Relaxed surfaces of LiAg (Pm-3m)

Miller indices refer to the conventional cell with roughly a = 3.2 Å. A slab's termination, or an adsorbate's site, needn't be the most stable one. Unless it was free, the lattice is the bulk crystal's, which may come from another functional.

A (110) slab (7 Ag and 7 Li atoms), relaxed in r2SCAN:
14
Lattice="3.1426 0 0 0 4.4444 0 0 0 27.7331" pbc="T T F"
Li 0 2.222 6.983
Ag 1.571 0 7.431
Ag 1.571 2.222 9.334
Li 0 0 9.518
Li 0 2.222 11.604
Ag 1.571 0 11.691
Li 0 0 13.867
Ag 1.571 2.222 13.867
Ag 1.571 0 16.042
Li 0 2.222 16.13
Li 0 0 18.215
Ag 1.571 2.222 18.399
Ag 1.571 0 20.302
Li 0 2.222 20.75

A (111) slab (18 Ag and 18 Li atoms), relaxed in r2SCAN:
36
Lattice="4.4444 0 0 0 7.6979 0 0 0 30.7297" pbc="T T F"
Ag 0 7.696 7.599
Li 2.222 6.179 7.885
Li 0 2.736 7.956
Ag 2.222 1.182 8.951
Ag 0 5.255 9.193
Li 2.222 3.815 9.821
Li 0 0.09 10.082
Ag 0 2.66 10.725
Ag 2.222 6.383 10.836
Li 2.222 1.302 11.684
Li 0 5.153 11.841
Ag 2.222 3.852 12.616
Ag 0 0.017 12.696
Li 0 2.588 13.483
Li 2.222 6.407 13.572
Ag 2.222 1.294 14.417
Ag 0 5.133 14.518
Li 0 0 15.365
Li 2.222 3.849 15.365
Ag 0 2.565 16.211
Ag 2.222 6.404 16.312
Li 2.222 1.291 17.158
Li 0 5.11 17.247
Ag 0 7.681 18.034
Ag 2.222 3.845 18.114
Li 0 2.545 18.888
Li 2.222 6.396 19.046
Ag 2.222 1.315 19.894
Ag 0 5.038 20.004
Li 0 7.608 20.648
Li 2.222 3.883 20.909
Ag 0 2.443 21.537
Ag 2.222 6.516 21.779
Li 2.222 1.519 22.845
Li 0 4.962 22.773
Ag 0 0.002 23.13

A (211) slab (12 Ag and 12 Li atoms), relaxed in r2SCAN:
24
Lattice="4.4444 0 0 0 5.4432 0 0 0 28.5128" pbc="T T F"
Li 0 1.757 7.045
Ag 0 4.424 7.51
Li 2.222 0.109 8.433
Ag 2.222 2.826 8.52
Ag 0 1.003 9.683
Li 0 3.681 9.9
Li 2.222 1.867 11.059
Ag 2.222 4.618 11.09
Li 0 0.071 12.297
Ag 0 2.767 12.368
Ag 2.222 0.904 13.637
Li 2.222 3.635 13.615
Li 0 1.808 14.898
Ag 0 4.539 14.876
Ag 2.222 2.676 16.145
Li 2.222 5.372 16.216
Ag 0 0.825 17.423
Li 0 3.576 17.454
Li 2.222 1.762 18.612
Ag 2.222 4.44 18.83
Ag 0 2.617 19.992
Li 0 5.334 20.08
Ag 2.222 1.019 21.003
Li 2.222 3.686 21.468

A (210) slab (22 Ag and 22 Li atoms), relaxed in r2SCAN:
44
Lattice="3.1426 0 0 0 14.0544 0 0 0 29.8598" pbc="T T F"
Li 0 14.029 7.236
Ag 1.571 8.82 8.004
Ag 1.571 1.954 8.168
Li 0 4.242 8.313
Li 0 11.084 8.371
Ag 1.571 6.303 9.299
Ag 1.571 13.223 9.301
Li 0 8.418 10.048
Li 0 1.32 10.165
Ag 1.571 3.602 10.544
Ag 1.571 10.556 10.598
Li 0 5.659 11.351
Li 0 12.601 11.443
Ag 1.571 0.625 12.246
Ag 1.571 7.76 12.153
Li 0 2.813 12.74
Li 0 9.873 12.772
Ag 1.571 4.93 13.426
Ag 1.571 11.95 13.573
Li 0 7.025 14.215
Li 0 14.04 14.337
Ag 1.571 2.108 14.93
Ag 1.571 9.135 14.93
Li 0 4.231 15.523
Li 0 11.246 15.645
Ag 1.571 6.32 16.287
Ag 1.571 13.341 16.434
Li 0 1.403 17.12
Li 0 8.398 17.087
Ag 1.571 3.591 17.614
Ag 1.571 10.51 17.707
Li 0 5.669 18.417
Li 0 12.612 18.509
Ag 1.571 0.614 19.316
Ag 1.571 7.715 19.262
Li 0 2.897 19.695
Li 0 9.852 19.812
Ag 1.571 5.048 20.558
Ag 1.571 11.967 20.561
Li 0 7.187 21.488
Li 0 14.029 21.547
Ag 1.571 2.262 21.692
Ag 1.571 9.451 21.856
Li 0 4.242 22.624
